Relaxed structures from a DFT study of an N dangling bond (backed by two Si) near the interface of Si3N4 on the polar faces of Al0.25Ga0.75N

They can include metastable forms and reference structures, such as a clean host or a free molecule. Learned potentials proposed many of the starting structures, and made any amorphous part.

A periodic cell (Al40Ga110H41N292Si100, charge +1), relaxed in HSE06:
583
Lattice="11.0371 11.4701 0 -11.9201 11.4701 0 -0.3003 -0.2072 23.7841" pbc="T T T"
H -4.18 10.319 0.021
H 7.291 10.32 0.02
N 0.033 6.631 0.537
N -1.729 12.67 0.457
N 9.752 12.671 0.477
N -0.407 18.097 0.495
N -2.314 4.408 0.679
N -2.757 15.881 0.659
N 0.745 3.523 0.839
N 2.12 8.901 0.849
N -0.919 9.682 0.829
N -7.178 11.076 0.772
N 4.299 11.077 0.771
N 6.544 13.449 0.798
N -4.935 13.452 0.797
N -8.094 14.184 0.836
N 3.374 14.185 0.819
N 0.301 14.999 0.795
N -5.835 16.498 0.763
N 5.639 16.496 0.761
N 1.678 20.373 0.845
N -1.359 21.153 0.825
N -3.178 7.374 0.923
N -6.238 8.044 0.915
N 5.242 8.042 0.918
N 1.189 11.888 0.947
N 2.651 17.278 0.941
N -3.616 18.843 0.909
N 3.096 5.807 0.966
N -4.01 10.423 1.009
N 7.469 10.419 1.007
N -10.286 11.888 0.961
Ga -3.185 13.97 1.24
Ga 8.295 13.969 1.246
Ga -1.342 7.859 1.338
Al -2.229 10.971 1.321
Al 9.249 10.97 1.321
Al -0.041 13.153 1.34
Ga -1.782 19.329 1.323
Al 0.402 1.68 1.36
Ga -0.534 4.872 1.396
Ga -3.652 5.575 1.441
Ga 1.784 7.051 1.377
Al 0.835 10.192 1.424
Ga -5.385 11.747 1.426
Ga 6.093 11.743 1.424
Ga -8.56 12.365 1.443
Ga 2.914 12.364 1.433
Ga -6.238 14.662 1.4
Ga 5.236 14.659 1.391
Ga 2.128 15.568 1.444
Ga -0.976 16.342 1.374
Ga -4.091 17.046 1.438
Al 4.313 17.74 1.448
Ga 1.339 18.522 1.36
Al 0.394 21.663 1.427
Ga 2.575 4.096 1.462
Al 4.76 6.269 1.459
Ga -4.494 8.634 1.548
Ga 6.986 8.63 1.546
Ga -7.581 9.331 1.499
Ga 3.898 9.329 1.499
N -2.251 10.943 3.238
N 9.227 10.937 3.237
N -3.129 13.989 3.249
N 0.357 1.759 3.275
N -0.517 4.849 3.309
N -1.377 7.845 3.297
N 0.861 10.081 3.332
N -0.087 13.233 3.261
N 8.348 13.987 3.252
N -0.958 16.319 3.291
N -1.818 19.31 3.286
N 0.419 21.548 3.333
N 2.575 4.056 3.409
N -3.656 5.55 3.365
N 4.828 6.329 3.379
N 1.732 7.114 3.374
N -7.582 9.325 3.423
N 3.898 9.322 3.423
N -5.392 11.68 3.375
N 6.084 11.675 3.371
N -8.425 12.428 3.388
N 3.049 12.427 3.38
N -6.257 14.794 3.359
N 5.215 14.793 3.35
N 2.127 15.528 3.393
N -4.094 17.018 3.363
N 4.379 17.801 3.369
N 1.287 18.584 3.361
N -4.531 8.618 3.455
N 6.95 8.612 3.453
Ga -2.278 4.289 3.949
Al 3.042 5.831 3.924
Ga -0.933 9.652 3.934
Ga -10.233 11.92 3.918
Ga 1.241 11.923 3.915
Ga -1.822 12.719 3.942
Ga 9.655 12.714 3.941
Ga -4.921 13.488 3.934
Ga 6.554 13.484 3.924
Ga -2.717 15.759 3.949
Al 2.595 17.301 3.915
Ga -1.374 21.116 3.931
Ga 0.802 3.523 3.967
Ga -0.034 6.61 3.994
Ga -3.149 7.344 3.977
Al -6.264 8.081 4.013
Al 5.217 8.078 4.019
Al 2.139 8.856 3.999
Ga -4.024 10.44 3.975
Ga 7.452 10.434 3.97
Ga -7.132 11.147 4.04
Ga 4.343 11.145 4.034
Ga -8.014 14.229 3.995
Ga 3.457 14.228 3.983
Ga 0.357 14.995 3.961
Al -5.829 16.527 3.98
Al 5.644 16.527 3.969
Ga -0.476 18.077 3.988
Ga -3.588 18.811 3.979
Al 1.697 20.325 3.995
N 2.558 17.315 5.845
N -1.378 1.229 5.893
N 0.779 3.547 5.922
N -2.224 4.302 5.899
N -5.37 5.045 5.855
N 3.006 5.844 5.853
N -0.028 6.561 5.944
N -3.14 7.363 5.913
N -6.282 8.132 5.893
N 5.198 8.127 5.899
N -9.31 8.853 5.897
N 2.167 8.854 5.9
N -0.942 9.656 5.887
N -4.051 10.462 5.929
N 7.425 10.453 5.922
N -10.221 11.935 5.892
N 1.252 11.936 5.892
N -1.82 12.705 5.899
N -4.924 13.435 5.91
N 6.548 13.429 5.897
N -8.015 14.225 5.939
N 3.453 14.224 5.926
N 0.333 15.017 5.92
N -2.663 15.772 5.903
N -5.804 16.513 5.868
N -0.472 18.028 5.942
N -3.58 18.827 5.917
N -1.382 21.119 5.884
N -7.102 11.135 5.992
N 4.37 11.13 5.984
Ga -2.715 2.5 6.508
Ga 2.574 4.053 6.525
Al -0.493 4.803 6.522
Ga -3.602 5.56 6.493
Ga -6.702 6.323 6.508
Ga 4.781 6.317 6.523
Al 1.727 7.094 6.491
Ga -1.362 7.876 6.532
Ga -4.498 8.648 6.502
Ga 6.982 8.642 6.509
Al -7.579 9.369 6.52
Al 3.899 9.364 6.523
Ga 0.836 10.149 6.545
Ga -10.643 10.15 6.542
Ga 9.213 10.919 6.539
Al -5.365 11.693 6.541
Al 6.109 11.683 6.528
Ga -3.152 13.976 6.527
Ga -6.242 14.732 6.55
Ga 5.229 14.73 6.526
Ga 2.128 15.524 6.518
Al -0.937 16.273 6.531
Ga -4.039 17.026 6.509
Al 1.282 18.566 6.488
Ga -1.806 19.343 6.539
Ga 0.388 1.74 6.556
Ga -2.262 10.925 6.551
Ga -8.463 12.439 6.566
Ga 3.014 12.436 6.558
Ga -0.055 13.212 6.564
N -0.482 4.792 8.419
N -3.646 5.558 8.43
N 1.735 7.093 8.382
N -4.525 8.633 8.447
N -7.547 9.337 8.412
N 3.931 9.326 8.414
N 6.101 11.685 8.434
N -0.927 16.261 8.435
N -4.078 17.017 8.449
N 1.289 18.571 8.38
N 0.422 1.704 8.528
N -2.717 2.505 8.451
N 2.62 4.009 8.487
N -6.645 6.321 8.469
N 4.841 6.309 8.487
N -1.367 7.914 8.475
N 6.957 8.621 8.457
N -10.625 10.198 8.515
N 0.854 10.191 8.52
N -2.258 10.929 8.509
N 9.216 10.919 8.49
N -5.371 11.703 8.451
N -8.489 12.478 8.529
N 2.988 12.472 8.522
N -0.022 13.175 8.544
N -3.152 13.984 8.476
N -6.272 14.757 8.516
N 5.195 14.757 8.485
N 2.173 15.481 8.483
N -1.812 19.38 8.486
Ga -2.275 4.312 9.024
Al -5.366 5.036 9.042
Ga -0.032 6.604 9.023
Ga -3.159 7.363 9.013
Al -6.248 8.096 9.021
Al 5.231 8.087 9.03
Ga -0.472 18.074 9.029
Ga -3.603 18.818 9.034
Ga -1.386 1.24 9.104
Ga 0.85 3.519 9.129
Ga 3.031 5.814 9.093
Ga -9.317 8.866 9.099
Ga 2.162 8.854 9.105
Ga -4.045 10.413 9.083
Ga 7.434 10.408 9.081
Ga -7.159 11.143 9.062
Ga 4.317 11.132 9.059
Ga -1.83 12.721 9.136
Ga -4.918 13.479 9.127
Ga 6.545 13.47 9.083
Al -8.012 14.233 9.11
Al 3.463 14.229 9.093
Ga 0.407 14.991 9.138
Ga -2.713 15.784 9.071
Al -5.793 16.505 9.079
Ga 2.589 17.29 9.079
Ga -0.91 9.695 9.186
Al -10.195 11.931 9.165
Al 1.285 11.923 9.163
Ga -1.353 21.173 9.178
N -2.279 4.315 10.948
N -5.344 5.004 10.936
N -0.012 6.642 10.948
N -3.129 7.385 10.923
N -6.257 8.095 10.911
N 5.22 8.08 10.917
N -3.574 18.827 10.949
N -1.404 1.299 11.049
N 2.978 5.84 11.042
N -4.04 10.416 11.047
N 7.439 10.407 11.046
N 4.273 11.042 11.002
N -7.199 11.061 11.004
N -8.003 14.242 11.012
N 3.471 14.235 10.994
N -2.702 15.792 11.012
N -5.755 16.473 10.984
N 2.535 17.32 11.027
N -0.447 18.116 10.959
N 0.827 3.501 11.128
N -9.288 8.822 11.068
N 2.187 8.799 11.075
N -10.219 11.933 11.093
N 1.26 11.917 11.088
N -1.849 12.789 11.098
N -4.845 13.467 11.121
N 6.603 13.45 11.055
N 0.388 14.972 11.149
N -0.911 9.756 11.21
N -1.352 21.238 11.193
Ga -0.507 4.866 11.523
Ga -6.683 6.282 11.542
Al 0.358 1.714 11.645
Al -2.688 2.581 11.571
Ga -3.611 5.622 11.574
Ga 4.796 6.268 11.564
Ga -1.373 7.899 11.603
Ga -4.486 8.6 11.56
Ga 6.989 8.592 11.559
Al -7.54 9.278 11.59
Al 3.935 9.258 11.599
Ga -5.441 11.643 11.598
Ga 6.032 11.637 11.584
Al -0.065 13.173 11.643
Ga 5.239 14.702 11.615
Ga -0.932 16.35 11.558
Ga -1.82 19.387 11.571
Al 1.675 7.065 11.673
Ga -2.337 11.024 11.737
Ga 9.137 11.032 11.747
Ga -8.43 12.445 11.703
Ga 3.05 12.434 11.695
Al -3.106 14.087 11.681
Ga -6.241 14.705 11.65
Ga -4.029 17.079 11.682
Al 1.248 18.559 11.658
Ga 2.608 4.061 11.786
Ga 2.183 15.534 11.759
Ga -10.529 10.13 11.855
Ga 0.957 10.109 11.858
H 0.238 1.509 13.223
H -0.166 12.92 13.218
H -8.158 12.607 13.296
H 3.288 12.605 13.283
N -2.541 2.95 13.378
N -6.453 6.125 13.44
N 6.983 8.258 13.44
N -5.837 11.469 13.427
N 5.657 11.501 13.416
N -0.687 5.196 13.451
N -3.405 5.774 13.49
N 5.033 6.082 13.462
N 1.393 7.131 13.549
N -1.486 7.811 13.497
N -4.493 8.297 13.454
N -1.042 16.727 13.519
N 0.977 18.667 13.527
N -1.929 19.336 13.458
N -7.41 8.713 13.552
N 4.073 8.66 13.551
N -2.912 14.498 13.555
N 2.539 15.769 13.636
N -3.758 17.24 13.637
N 2.949 4.277 13.665
N 5.142 14.624 13.724
N 1.609 9.797 13.803
N -9.902 9.86 13.815
N -2.913 11.456 13.798
N 8.576 11.481 13.809
N -6.347 14.6 13.753
H -0.025 4.53 13.874
Si -2.331 4.569 13.924
H -7.19 9.65 13.926
H 4.268 9.592 13.948
H 6.117 14.862 13.932
H -0.324 16.094 13.881
Si -3.083 7.412 14.004
Si -5.985 7.632 14.035
Si 5.503 7.595 14.043
H -5.379 14.854 13.979
Si -3.505 18.926 14.023
Si -0.218 6.831 14.116
Si -2.62 16.124 14.141
Si -0.635 18.417 14.073
H 0.194 13.96 14.206
Si -7.373 16.113 14.227
Si 4.136 16.144 14.191
H 0.442 2.652 14.306
Si 2.404 8.308 14.307
H -2.17 10.955 14.333
Si 1.958 19.855 14.303
H 9.313 10.99 14.362
Si -6.338 12.804 14.446
Si 5.164 12.827 14.443
Si -4.541 11.162 14.484
Si 6.952 11.208 14.486
Si -3.09 13.144 14.573
Si 8.396 13.204 14.565
N 0.235 14.723 14.906
N 0.546 3.393 15.009
Si 2.166 3.905 15.128
Si 0.931 10.525 15.113
Si -10.585 10.621 15.112
N -4.663 12.837 15.141
N 6.815 12.871 15.147
Si 1.801 15.353 15.091
N 1.102 12.202 15.381
N -10.402 12.291 15.383
N -0.774 10.542 15.53
N -1.247 22.131 15.544
N -2.284 4.319 15.591
N -5.802 7.649 15.749
N -3.028 7.845 15.715
N -1.79 13.157 15.743
N -8.556 14.215 15.712
N 2.949 14.182 15.685
N -3.448 19.428 15.698
N -1.388 1.844 15.768
N 5.708 7.648 15.754
N -4.9 10.17 15.797
N 6.569 10.194 15.779
N -7.27 11.938 15.773
N 4.223 11.93 15.763
Si -1.159 14.693 15.823
N -0.821 18.441 15.812
N -0.397 6.781 15.87
N -2.406 15.828 15.88
N 4.214 16.31 15.929
Si -0.872 3.464 16.024
N -8.691 8.037 16.001
N 2.829 8.015 15.999
N -7.229 16.31 15.958
Si -0.103 0.822 16.141
Si -0.508 12.147 16.133
Si 2.598 12.619 16.129
H -2.456 5.104 16.203
Si -8.904 12.656 16.15
N 1.441 16.674 16.249
N 1.932 5.249 16.261
Si -4.456 8.578 16.296
Si 7.024 8.621 16.288
Si -7.121 7.923 16.737
Si 4.388 7.915 16.741
Si -2.142 19.135 16.739
Si -1.691 7.56 16.75
N -10.187 10.043 16.75
N 1.305 9.965 16.757
Si -6.22 10.864 16.78
Si 5.262 10.866 16.777
Si -7.401 14.819 16.85
Si 4.093 14.812 16.825
H -5.533 13.515 16.92
H 5.972 13.526 16.923
Si 0.033 17.399 16.869
Si 0.477 5.744 17.013
N -1.304 15.922 17.044
Si 3.423 5.399 17.061
Si 2.96 16.856 17.05
Si -0.338 10.117 17.163
Si -0.797 21.695 17.164
Si -8.974 9.169 17.445
N -7.246 9.568 17.372
N 4.25 9.561 17.379
N -0.426 4.211 17.471
Si 2.531 9.121 17.465
N -6.246 13.829 17.58
N 5.245 13.836 17.573
H -5.167 17.58 17.647
H -4.688 6.048 17.702
N -1.195 8.878 17.808
N -9.334 12.831 17.794
N 2.157 12.807 17.768
N -1.615 20.418 17.807
N -0.146 0.334 17.87
N -2.096 6.416 17.946
N -0.57 11.72 17.852
N -2.561 17.968 17.907
N 3.577 18.166 17.937
N 4.043 6.706 17.958
N -4.415 8.76 18.009
N 7.074 8.784 18.003
N -5.09 11.592 18.032
N 6.392 11.597 18.032
N 3.036 15.46 18.031
N 3.482 4.01 18.067
H -9.891 12.094 18.198
H 1.607 12.068 18.179
H -3.076 13.517 18.191
N 0.588 6.74 18.447
N 0.137 18.236 18.379
H 8.287 13.613 18.532
Si -4.038 17.516 18.583
Si -3.567 5.986 18.656
Si -4.132 10.355 18.73
Si 7.359 10.373 18.736
N -2.271 13.673 18.797
Si -9.264 14.206 18.8
Si 2.243 14.176 18.776
Si -2.055 15.378 18.794
Si -1.432 3.89 18.908
N -1.845 2.211 18.984
Si -6.027 12.757 19.013
Si 5.452 12.752 19.009
N -3.667 15.925 19.119
N -3.141 4.424 19.201
Si -0.929 6.511 19.231
N -9.392 8.844 19.177
N 2.102 8.832 19.196
Si -1.565 12.15 19.236
Si -1.384 17.998 19.161
Si -1.123 0.694 19.284
N -2.522 10.675 19.336
N 8.966 10.683 19.364
Si -1.395 9.292 19.497
Si -1.824 20.779 19.503
Si -4.997 8.115 19.57
Si 6.48 8.139 19.564
Si 4.249 6.289 19.679
N 0.839 14.475 19.749
N -1 16.381 19.704
Si 3.81 17.739 19.656
N 1.281 3.03 19.826
Si 1.582 7.259 19.798
N -6.952 11.411 19.811
N 4.524 11.407 19.805
Si 1.141 18.73 19.754
N -0.566 4.977 19.937
N -8.132 13.767 19.99
N 3.36 13.76 19.978
N -6.533 16.384 20.034
N 4.956 16.371 20.015
N 2.546 5.861 20.132
N -4.001 6.854 20.106
N -6.609 7.916 20.109
N 4.878 7.935 20.122
N 2.079 17.306 20.064
N -4.444 18.333 20.07
N -1.603 7.769 20.178
N -4.859 9.745 20.169
N 6.626 9.762 20.169
N -5.547 13.973 20.221
N 5.939 13.954 20.224
N -2.033 19.236 20.152
Si -4.387 4.05 20.297
N 1.681 11.782 20.341
Si -4.879 15.563 20.273
N -0.045 9.887 20.441
Si -9.775 10.061 20.429
Si 1.704 10.056 20.424
N -9.796 11.786 20.359
Si 0.647 16.097 20.379
Si 1.105 4.655 20.473
N -0.482 21.355 20.465
Si -7.056 14.838 20.623
Si 4.438 14.835 20.611
Si -6.712 9.741 20.651
Si 4.77 9.746 20.653
Si -8.164 12.202 20.656
Si 3.313 12.193 20.653
Si 1.117 1.6 20.909
H -0.4 10.707 20.942
N -0.967 12.434 20.941
Si 0.667 13.066 20.864
N -0.499 0.934 21.004
H -0.833 22.174 20.975
Si -2.806 7.366 21.326
Si -3.246 18.833 21.292
N 0.234 18.81 21.349
H -0.301 19.678 21.312
N 0.677 7.361 21.405
H 0.13 8.219 21.356
N -8.352 9.886 21.516
N 3.128 9.897 21.517
Si -4.237 10.083 21.768
Si 7.251 10.086 21.768
N -4.147 4.32 22.033
N -3.567 11.74 22.007
N 7.926 11.736 22.031
N -4.596 15.816 22.01
N 0.265 16.276 22.081
N 0.758 4.826 22.185
N -1.95 6.025 22.218
N -3.298 8.738 22.176
N 8.185 8.726 22.156
N -2.382 17.475 22.153
N -5.964 10.143 22.252
N 5.519 10.15 22.253
H -4.371 12.288 22.33
N -7.866 12.408 22.333
N 3.606 12.408 22.328
N -7.431 15.114 22.276
N 4.05 15.113 22.263
Si -1.676 1.25 22.385
N 1.655 2.295 22.397
N -1.383 3.03 22.386
H -6.031 6.134 22.386
H 5.432 6.143 22.396
H 7.123 12.278 22.368
Si -2.136 12.721 22.362
N 1.204 13.77 22.35
N -1.847 14.495 22.355
Si -0.183 6.236 22.5
Si -0.627 17.699 22.456
Si -2.535 4.4 22.691
Si -2.988 15.868 22.669
Si -7.439 10.827 22.808
Si 4.042 10.829 22.808
Si -6.179 16.226 22.794
Si 5.307 16.217 22.793
Si 0.356 3.347 22.9
Si -8.513 13.879 22.901
Si 2.961 13.881 22.884
Si -0.101 14.812 22.854
H 1.888 8.681 23.613
H -1.265 9.457 23.591
H 1.451 20.165 23.609
H -1.698 20.934 23.587
H -3.531 7.332 23.698
H -6.507 7.892 23.681
H 4.97 7.884 23.683
H -3.976 18.805 23.684
